Relaxed surfaces of TaSiGe (P3212)

Miller indices refer to the conventional cell with roughly a = 4.9 Å, c = 6.7 Å. A slab's termination, or an adsorbate's site, needn't be the most stable one. Unless it was free, the lattice is the bulk crystal's, which may come from another functional.

A (11-21) slab (15 Ge, 15 Si and 15 Ta atoms), relaxed in r2SCAN:
45
Lattice="8.2477 0 0 -3.9285 7.252 0 0 0 24.8857" pbc="T T F"
Ge 4.247 6.448 7.349
Ge 5.473 3.51 7.653
Si 2.915 3.867 7.662
Si 3.966 0.761 7.801
Ta 1.462 1.543 7.762
Ge 0.382 3.96 7.987
Ta -1.487 5.879 7.985
Si 7.206 1.439 8.167
Ta 1.846 6.251 8.336
Ge 2.92 2.411 9.755
Ta 4.324 4.78 9.812
Si -2.521 7.168 9.89
Si -1.373 4.162 10.042
Ta 5.462 1.737 10.067
Ge -0.022 6.514 10.169
Si 1.737 4.627 10.434
Ta 0.363 2.232 10.5
Ge 3.261 7.075 10.565
Ge -2.478 5.572 12.042
Ta 2.875 0.72 12.113
Si 4.325 3.116 12.079
Si 5.415 0.109 12.443
Ge 6.812 2.456 12.443
Ta 0.032 4.919 12.443
Si 0.33 0.583 12.807
Ge 1.802 3.023 12.844
Ta 3.233 5.419 12.773
Ge 4.318 1.534 14.321
Ta 5.759 3.931 14.386
Si -1.037 6.28 14.451
Ge 1.46 5.632 14.717
Ta 6.824 0.926 14.819
Si 0.035 3.323 14.844
Si 3.225 3.745 14.996
Ta 1.794 1.374 15.074
Ge 4.699 6.264 15.13
Ta 0.339 7.149 16.55
Si 5.731 2.317 16.719
Ta 1.6 4.041 16.901
Ge -0.978 4.769 16.899
Ta 4.63 4.568 17.123
Si 2.75 6.398 17.085
Ge 0.129 1.78 17.233
Si -2.266 6.953 17.223
Ge 3.297 2.102 17.537

A (2-1-11) slab (15 Ge, 15 Si and 15 Ta atoms), relaxed in r2SCAN:
45
Lattice="8.2477 0 0 3.9285 7.252 0 0 0 24.9" pbc="T T F"
Ge 4.174 1.739 7.478
Si 9.655 6.605 7.528
Ge 9.168 2.339 7.705
Ta 2.833 4.151 7.734
Si 6.629 6.911 7.786
Ta 7.951 4.692 7.974
Si 5.414 3.902 8.132
Ge 3.946 6.431 8.073
Ta 6.768 1.573 8.381
Si 2.868 2.474 9.689
Ta 4.311 0.125 9.838
Ge 9.634 4.984 9.89
Ta 1.025 0.613 10.063
Ge 6.443 5.423 10.09
Si 7.875 3.113 10.167
Ge 5.359 2.461 10.469
Ta 3.916 4.807 10.551
Si 10.739 7.199 10.575
Ge 2.806 0.911 12.075
Ta 9.665 3.316 12.091
Si 8.221 5.723 12.058
Ge 7.894 1.389 12.45
Ta 6.422 3.86 12.45
Si 4.968 6.302 12.45
Ta 5.356 0.75 12.809
Si 3.927 3.166 12.842
Ge 10.738 5.635 12.826
Si 1.431 1.655 14.325
Ta 6.784 6.515 14.349
Ge 8.159 4.129 14.431
Si 6.387 2.227 14.733
Ge 5.039 4.587 14.81
Ta 11.848 7.059 14.837
Ge 3.904 1.571 15.01
Ta 2.464 3.938 15.062
Si 9.334 6.325 15.211
Ta 8.269 2.467 16.519
Ge 1.413 0.01 16.827
Si 6.866 4.766 16.768
Ta 4.963 2.912 16.926
Si 3.641 5.131 17.114
Ge 6.453 0.721 17.195
Ta 7.876 7.155 17.167
Si 2.469 2.325 17.372
Ge 9.358 4.827 17.422

A (10-11) slab (9 Ge, 9 Si and 9 Ta atoms), relaxed in r2SCAN with the first 11 atoms held:
27
Lattice="4.8733 0 0 2.4367 7.8796 0 0 0 24.9834" pbc="T T F"
Ge 4.873 4.889 10.405
Si 6.046 7.129 11.014
Ge 3.617 1.851 11.054
Si 2.437 4.084 11.674
Si 1.264 1.123 12.202
Ta 3.638 6.367 12.216
Ta 4.873 3.348 12.835
Ta 3.672 0.361 13.404
Ge 6.129 5.597 13.43
Ge 2.437 2.628 13.969
Si 3.61 4.869 14.578
Ge 1.752 3.625 7.34
Si 1.195 1.234 7.538
Si 4.879 6.338 8.175
Ta 3.633 0.767 8.668
Si 3.728 3.331 8.753
Ta 2.427 5.559 9.266
Ge 3.647 7.85 9.81
Ta 1.212 2.612 9.943
Ge 3.605 7.475 14.605
Si 4.897 1.801 15.417
Ta 6.046 4.135 15.737
Si 6.176 6.706 16.037
Ta 2.479 1.069 16.294
Ta 3.723 5.948 16.83
Ge 3.519 3.382 17.044
Ge 4.946 0.375 17.586

A (10-12) slab (12 Ge, 12 Si and 12 Ta atoms), relaxed in r2SCAN with the first 14 atoms held:
36
Lattice="4.8733 0 0 0 10.7482 0 0 0 25.3808" pbc="T T F"
Si 1.173 4.961 10.934
Ta 3.672 8.531 10.944
Ta 0 0.789 11.398
Ta 3.638 3.843 11.815
Ge 1.181 7.401 11.834
Ge 2.437 10.482 12.229
Ge 1.256 2.713 12.705
Si 3.7 6.334 12.676
Si 0 9.302 13.16
Si 3.61 1.646 13.546
Ta 1.236 5.216 13.557
Ta 2.437 8.223 14.01
Ta 1.201 0.529 14.427
Ge 3.617 4.087 14.447
Si 3.658 1.952 7.635
Si 4.815 5.181 8.002
Si 3.712 8.032 8.317
Ta 1.248 1.17 8.467
Ta 2.435 4.065 8.873
Ge 3.668 10.583 9
Ta 1.25 7.165 9.241
Ge 4.869 3.106 9.547
Si 1.211 9.666 9.863
Ge 3.671 6.051 10.046
Si 2.483 1.835 10.569
Ge 0.031 7.195 14.809
Si 1.257 2.973 15.415
Ge 3.664 10.139 15.547
Si 2.42 5.908 15.873
Ta 3.698 1.913 16.097
Si 1.216 9.127 16.262
Ta 0.02 4.961 16.519
Ta 3.631 7.844 16.923
Ge 1.261 0.957 17.156
Ge 2.374 3.874 17.507
Ge 1.218 7.142 17.866

A (10-13) slab (18 Ge, 18 Si and 18 Ta atoms), relaxed in r2SCAN with the first 21 atoms held:
54
Lattice="4.8733 0 0 2.4367 14.3033 0 0 0 26.9994" pbc="T T F"
Si 1.173 3.528 11.377
Si 6.137 8.296 11.377
Ge 4.873 12.456 11.696
Ta 3.638 2.268 12.039
Ta 3.672 7.036 12.039
Si 2.437 11.126 12.395
Ge 1.256 0.995 12.708
Ge 1.181 5.763 12.708
Ta 4.873 9.909 13.034
Si 3.7 4.56 13.34
Si 6.046 14.095 13.34
Ge 2.437 8.72 13.659
Ta 1.236 3.3 14.002
Ta 3.638 12.835 14.002
Si 4.873 7.39 14.358
Ge 3.617 2.027 14.671
Ge 6.129 11.562 14.671
Ta 2.437 6.173 14.998
Si 1.264 0.824 15.304
Si 3.61 10.359 15.304
Ge 4.873 4.984 15.623
Si 6.081 10.291 7.373
Si 3.627 1.144 7.591
Ta 3.642 9.806 8.221
Ta 1.212 0.237 8.281
Si 4.771 4.321 8.514
Ge 6.043 8.291 8.671
Ge 6.087 13.179 8.669
Ta 2.413 3.034 9.187
Si 3.689 12.09 9.247
Si 3.728 7.297 9.383
Ge 4.852 1.996 9.649
Ta 1.213 5.999 10.097
Ta 6.127 10.764 10.096
Si 2.489 0.523 10.443
Ge 3.655 4.775 10.677
Ge 3.617 9.499 10.744
Ta 2.457 13.64 11.077
Ta 6.062 9.103 15.914
Ta 6.085 13.842 15.933
Si 2.378 3.547 16.452
Ge 3.599 12.622 16.59
Ta 4.834 2.44 16.924
Ge 3.653 7.812 16.866
Si 1.212 6.671 17.388
Si 6.233 11.314 17.352
Ge 2.446 1.234 17.779
Ta 3.584 5.293 17.796
Ta 3.771 10.24 17.864
Si 0.101 0.025 18.195
Ge 1.168 4.386 18.572
Ge 6.21 9.006 18.684
Ta 4.974 13.005 18.697
Ge 2.454 12.128 19.614

A (3-1-22) slab (24 Ge, 24 Si and 24 Ta atoms), relaxed in r2SCAN with the first 26 atoms held:
72
Lattice="8.2477 0 0 -2.4887 11.536 0 0 0 26.379" pbc="T T F"
Ta 6.489 7.576 11.312
Ge 4.712 9.533 11.302
Ge 6.109 1.036 11.564
Ge -0.351 9.938 11.737
Si 0.343 0.286 11.765
Si -0.699 3.475 11.978
Si 3.626 0.782 12.298
Ta 1.8 2.682 12.25
Ta 0.74 5.821 12.48
Ta 5.049 3.148 12.75
Ge 3.272 5.105 12.74
Ge 2.18 8.144 13.002
Ge 6.457 5.51 13.175
Si 4.663 7.394 13.204
Si 3.62 10.583 13.417
Si -0.302 7.89 13.736
Ta 6.119 9.79 13.689
Ta 7.548 1.393 13.918
Ge 1.832 0.677 14.179
Ta 1.121 10.256 14.188
Ge 0.74 3.716 14.441
Ge 5.017 1.082 14.614
Si 3.223 2.966 14.642
Si 2.18 6.155 14.855
Ta 4.679 5.362 15.127
Si 6.506 3.462 15.175
Si -0.187 1.882 7.704
Si 6.056 5.077 7.746
Si 2.25 2.593 8.004
Ta 0.321 4.45 8.093
Ge 1.794 6.665 8.192
Ta -0.714 7.443 8.389
Ta 3.586 4.841 8.561
Ge 0.813 9.787 8.602
Ge 5.01 7.302 8.713
Si 3.326 9.488 8.843
Si 4.689 0.653 9.172
Si -1.704 9.705 9.31
Ta 7.181 0.102 9.403
Ta 6.155 3.132 9.658
Ta 2.226 0.468 9.872
Ge 0.445 2.452 9.964
Ge 3.615 2.794 10.238
Ge -0.738 5.449 10.192
Si 1.756 4.756 10.325
Si 0.775 7.92 10.478
Ta 3.277 7.133 10.71
Si 5.06 5.21 10.844
Ta 2.158 10.227 11.119
Ta 3.628 8.498 15.364
Ta -0.296 5.82 15.572
Ge 6.15 7.763 15.7
Ge 5.073 10.776 15.902
Ge 1.115 8.181 15.993
Si -0.693 10.033 16.044
Si 0.71 1.743 16.284
Ta 3.184 0.832 16.512
Si 2.607 10.632 16.699
Ta 2.139 4.08 16.773
Ta 6.479 1.391 16.933
Ge 4.514 3.117 17.208
Ge 3.744 6.402 17.417
Ge -0.591 3.797 17.489
Si 6.354 5.952 17.734
Ta -0.56 8.126 17.919
Si 1.191 6.203 17.994
Si 5.193 8.933 17.986
Ta -1.626 11.261 18.093
Ta 2.638 8.602 18.251
Ge 1.613 2.224 18.603
Ge 0.744 10.368 18.611
Ge 3.992 10.947 18.891

A (21-32) slab (24 Ge, 24 Si and 24 Ta atoms), relaxed in r2SCAN with the first 27 atoms held:
72
Lattice="8.2477 0 0 2.4887 11.536 0 0 0 26.1896" pbc="T T F"
Ta 5.019 6.608 11.025
Ge 2.137 1.598 11.241
Ta 3.939 3.532 11.275
Ge 6.458 4.285 11.548
Ge 5.411 1.11 11.765
Si 6.115 10.754 11.802
Si 7.898 1.846 11.962
Si 9.291 10.357 12.228
Ta 7.538 8.388 12.254
Ta 3.579 11.036 12.463
Ge 8.945 6.026 12.68
Ta 2.499 7.96 12.713
Ge 5.019 8.713 12.986
Si 2.186 3.646 13.241
Ge 3.971 5.538 13.204
Si 6.458 6.274 13.4
Ta 3.61 1.28 13.693
Si 5.362 3.249 13.667
Ta 7.898 3.928 13.902
Ge 7.506 10.454 14.118
Ta 6.818 0.852 14.152
Ge 1.09 1.605 14.424
Ge 2.532 9.966 14.642
Si 8.994 8.074 14.679
Si 5.019 10.702 14.839
Ta 2.17 5.708 15.131
Si 3.922 7.677 15.105
Ge 6.739 10.749 7.285
Si 4.624 9.046 7.695
Si 6.546 0.197 7.786
Si 7.867 8.524 7.826
Ta 6.039 6.687 8.197
Ge 7.416 4.255 8.289
Ge 3.43 6.911 8.333
Ta 2.038 9.343 8.272
Ta 9.13 6.273 8.491
Ge 2.334 3.982 8.566
Si 4.292 1.164 8.95
Si 0.929 1.921 8.995
Si 4.936 4.539 9.083
Ta 4.768 11.078 9.409
Ta 6.533 2.168 9.597
Ge 6.059 8.712 9.827
Ta 7.917 10.503 9.947
Ge 10.433 11.392 10.032
Si 7.535 6.298 10.427
Ge 9.341 8.17 10.359
Si 3.573 8.929 10.476
Si 2.503 5.869 10.656
Ta 8.977 3.96 10.837
Ta 6.455 8.351 15.322
Ge 3.595 3.331 15.534
Ta 5.341 5.308 15.681
Ge 7.867 6.039 15.855
Ge 6.904 2.838 16.051
Si 5.083 0.929 16.245
Si 1.134 3.555 16.175
Ta 8.927 10.149 16.543
Ta 2.502 1.259 16.715
Si 8.3 0.456 16.886
Ta 3.986 9.718 16.907
Ge 2.159 7.855 17.228
Ge 6.449 10.424 17.325
Si 3.598 5.383 17.6
Si 7.875 7.876 17.618
Ge 5.333 7.497 17.685
Ta 5.064 3.007 17.847
Ta 9.357 5.519 17.975
Si 6.831 4.831 18.104
Ta 8.359 2.719 18.29
Ge 6.427 0.781 18.487
Ge 2.627 3.199 18.748

A (0001) slab (6 Ge, 6 Si and 6 Ta atoms), relaxed in r2SCAN:
18
Lattice="4.8733 0 0 -2.4367 4.2204 0 0 0 25.99" pbc="T T F"
Ge 2.336 2.647 7.19
Si 0.08 1.465 7.338
Ta -0.032 4.132 7.55
Ge 3.701 0.687 9.612
Si -1.323 3.526 9.62
Ta 1.18 2.142 9.694
Ge 1.202 0.672 11.873
Ta -1.182 2.123 11.881
Si 1.263 3.556 11.879
Si -0.012 1.349 14.111
Ge 2.456 2.843 14.117
Ta 0.007 4.182 14.109
Ta 1.171 2.128 16.296
Ge 3.692 0.672 16.378
Si -1.279 3.604 16.37
Ta -1.158 2.182 18.44
Si 1.208 3.419 18.652
Ge 1.312 0.874 18.8

A (10-15) slab (27 Ge, 27 Si and 27 Ta atoms), relaxed in r2SCAN with the first 30 atoms held:
81
Lattice="4.8733 0 0 2.4367 22.1264 0 0 0 26.102" pbc="T T F"
Si 3.7 0.688 11.022
Ge 6.129 15.393 11.037
Si 2.437 7.318 11.258
Si 3.61 14.097 11.446
Ta 3.672 21.457 11.45
Ta 4.873 6.007 11.671
Ta 6.074 12.74 11.873
Ge 6.054 20.085 11.883
Ge 2.437 4.726 12.075
Ge 3.693 11.368 12.306
Si 3.7 18.789 12.292
Si 4.873 3.293 12.527
Si 1.173 10.072 12.715
Ta 6.109 17.432 12.72
Ta 2.437 1.982 12.94
Ta 3.638 8.715 13.143
Ge 3.617 16.06 13.152
Ge 4.873 0.701 13.344
Ge 1.256 7.343 13.575
Si 6.137 14.764 13.561
Si 4.873 21.394 13.796
Si 3.61 6.047 13.984
Ta 3.672 13.407 13.989
Ta 2.437 20.083 14.209
Ta 1.201 4.69 14.412
Ge 6.054 12.035 14.421
Ge 4.873 18.802 14.613
Ge 3.693 3.318 14.844
Si 3.7 10.739 14.83
Si 2.437 17.369 15.065
Si 3.69 3.342 7.431
Si 4.835 19.126 7.437
Ge 5.642 9.96 7.776
Ta 3.193 10.89 7.971
Ta 2.424 18.161 8.034
Ta 1.254 2.739 8.187
Ge 4.885 16.67 8.167
Ge 3.647 1.131 8.352
Si 3.733 8.423 8.551
Si 2.446 15.567 8.651
Si 1.293 0.053 8.879
Ta 1.296 7.446 9.039
Ge 2.259 13.023 9.062
Ge 3.725 5.957 9.154
Ta 4.752 14.169 9.239
Ta 6.186 20.697 9.334
Si 1.245 4.816 9.599
Ge 3.763 19.467 9.734
Si 4.846 11.444 9.89
Ta 3.679 3.315 10.202
Si 6.011 18.075 10.193
Ta 2.382 10.047 10.357
Ge 1.18 1.979 10.612
Ta 3.66 16.791 10.647
Ge 4.85 8.764 10.823
Ta 1.204 9.363 15.203
Si 1.173 2.1 15.277
Ta 4.901 16.042 15.438
Ta 3.648 0.644 15.715
Ge 3.586 8.059 15.661
Ge 2.454 14.809 15.864
Ge 3.757 21.409 16.107
Si 1.351 6.642 16.169
Si 4.815 13.22 16.444
Ta 3.764 5.459 16.501
Si 6.072 20.028 16.632
Ta 2.393 12.066 16.717
Ta 3.635 18.737 16.897
Ge 1.276 4.102 17.201
Ge 4.888 10.685 17.333
Si 3.606 2.787 17.363
Si 2.482 9.473 17.542
Ge 6.031 17.447 17.529
Ta 1.221 1.333 17.668
Ta 4.949 8.016 17.809
Si 3.604 16.16 17.763
Ta 5.96 14.78 18.018
Si 2.837 20.882 18.291
Ge 2.445 7.051 18.544
Ge 3.604 0.748 18.656
Ge 3.57 13.786 18.695

A (21-32) slab (24 Ge, 24 Si and 24 Ta atoms), relaxed in r2SCAN with the first 27 atoms held:
72
Lattice="8.2477 0 0 2.4887 11.536 0 0 0 26.37" pbc="T T F"
Ge 2.137 1.598 11.204
Ta 3.939 3.532 11.238
Ge 6.458 4.285 11.511
Ge 5.411 1.11 11.728
Si 6.115 10.754 11.765
Si 7.898 1.846 11.925
Ta 7.538 8.388 12.217
Si 9.291 10.357 12.191
Ta 3.579 11.036 12.426
Ge 8.945 6.026 12.643
Ta 2.499 7.96 12.676
Ge 5.019 8.713 12.949
Si 2.186 3.646 13.204
Ge 3.971 5.538 13.166
Si 6.458 6.274 13.363
Si 5.362 3.249 13.63
Ta 3.61 1.28 13.655
Ta 7.898 3.928 13.865
Ta 6.818 0.852 14.115
Ge 7.506 10.454 14.081
Ge 1.09 1.605 14.387
Si 8.994 8.074 14.642
Ge 2.532 9.966 14.605
Si 5.019 10.702 14.801
Ta 2.17 5.708 15.094
Si 3.922 7.677 15.068
Ta 6.458 8.356 15.303
Si 4.654 9.045 7.601
Si 7.067 0.304 7.871
Si 7.928 8.466 7.854
Ta 6.057 6.709 8.14
Ge 7.404 4.272 8.238
Ta 2.05 9.388 8.23
Ge 3.445 6.962 8.267
Ta 9.164 6.225 8.481
Ge 2.376 3.967 8.555
Si 0.921 1.874 8.97
Si 4.95 4.572 9.044
Si 4.11 1.278 9.233
Ta 4.687 11.052 9.441
Ta 6.51 2.168 9.562
Ge 6.056 8.757 9.725
Ta 7.91 10.562 9.865
Ge 10.427 11.367 10.136
Ge 9.335 8.178 10.317
Si 7.528 6.296 10.384
Si 3.569 8.888 10.436
Si 2.494 5.889 10.627
Ta 8.971 3.95 10.78
Ta 5.012 6.623 10.981
Ge 3.592 3.334 15.519
Ta 5.34 5.313 15.638
Ge 7.869 6.043 15.836
Ge 6.882 2.875 16.016
Si 5.04 0.938 16.158
Si 1.143 3.565 16.167
Si 8.176 0.579 16.488
Ta 8.909 10.141 16.516
Ta 2.476 1.239 16.685
Ta 3.967 9.8 16.939
Ge 2.169 7.839 17.17
Ge 6.456 10.403 17.285
Si 3.601 5.371 17.569
Si 7.878 7.87 17.619
Ge 5.315 7.536 17.665
Ta 5.069 2.983 17.829
Ta 9.359 5.521 17.963
Si 6.853 4.794 18.061
Ta 8.345 2.646 18.26
Ge 6.372 0.707 18.452
Ge 2.636 3.201 18.743
Ge 0.74 0.053 18.788

A (20-23) slab (21 Ge, 21 Si and 21 Ta atoms), relaxed in r2SCAN with the first 27 atoms held:
63
Lattice="4.8733 0 0 2.4367 18.3688 0 0 0 26.1461" pbc="T T F"
Ge 2.437 11.611 11.005
Ge 1.181 8.504 11.052
Ge 6.129 14.627 11.052
Ta 3.638 4.98 11.539
Ta 6.109 17.226 11.539
Ta 4.873 1.898 11.56
Si 3.7 7.568 12.036
Si 3.61 13.691 12.036
Si 4.873 10.575 12.093
Ge 2.437 0.972 12.534
Ge 1.256 3.988 12.581
Ge 3.617 16.234 12.581
Ta 1.236 6.587 13.067
Ta 2.437 9.628 13.089
Ta 6.074 12.71 13.067
Si 3.61 3.052 13.565
Si 6.137 15.298 13.565
Si 2.437 18.305 13.622
Ge 3.617 5.595 14.11
Ge 4.873 8.702 14.062
Ge 3.693 11.718 14.11
Ta 1.201 2.071 14.596
Ta 3.672 14.317 14.596
Ta 4.873 17.358 14.618
Si 1.264 4.659 15.094
Si 6.046 10.782 15.094
Si 2.437 7.666 15.151
Si 4.838 5.72 7.523
Si 3.736 8.09 7.482
Si 3.643 2.537 7.671
Ta 1.299 7.904 8.532
Ta 1.245 1.868 8.594
Ta 2.422 4.831 8.574
Si 5.935 10.437 9.005
Si 6.168 16.344 9.02
Si 2.412 13.486 9.147
Ge 3.678 0.604 9.299
Ge 4.863 3.919 9.404
Ge 3.725 6.862 9.586
Ta 3.637 9.473 10.054
Ta 4.884 12.508 10.113
Ta 3.705 15.619 10.062
Si 3.638 18.194 10.288
Si 1.165 5.96 10.502
Si 2.484 2.814 10.577
Ge 6.039 13.332 15.635
Ge 2.468 16.453 15.565
Ge 3.662 1.103 15.875
Ta 3.72 3.684 16.031
Ta 4.91 6.745 16.033
Ta 3.582 9.837 16.084
Si 3.751 12.429 16.632
Si 1.226 0.207 16.731
Si 4.849 15.347 16.781
Ge 2.395 5.792 17.088
Ge 1.284 2.933 17.199
Ge 5.931 8.83 17.203
Ta 6.197 11.39 17.576
Ta 2.441 14.444 17.58
Ta 6.059 17.394 17.555
Ge 3.642 16.814 18.586
Ge 4.864 13.663 18.735
Ge 3.757 11.119 18.754

A (10-10) slab (9 Ge, 9 Si and 9 Ta atoms), relaxed in r2SCAN with the first 9 atoms held:
27
Lattice="4.8733 0 0 0 6.654 0 0 0 26.8598" pbc="T T F"
Ta 2.437 0 11.67
Si 1.173 2.218 12.328
Si 3.7 4.436 12.328
Ge 0 0 13.014
Ta 3.638 2.218 13.751
Ta 1.236 4.436 13.751
Si 2.437 0 14.517
Ge 1.256 2.218 15.189
Ge 3.617 4.436 15.189
Ta 0 0 7.788
Si 3.962 2.363 7.976
Si 0.912 4.291 7.976
Ge 2.437 0 8.711
Ta 1.245 2.2 9.55
Ta 3.629 4.454 9.55
Si 0 0 10.372
Ge 3.713 2.206 10.923
Ge 1.161 4.448 10.923
Ta 0 0 15.822
Si 3.604 2.186 16.602
Si 1.269 4.468 16.602
Ge 2.437 0 17.312
Ta 1.137 2.252 17.94
Ta 3.737 4.402 17.94
Si 0 0 18.632
Ge 3.511 2.034 19.373
Ge 1.362 4.62 19.373
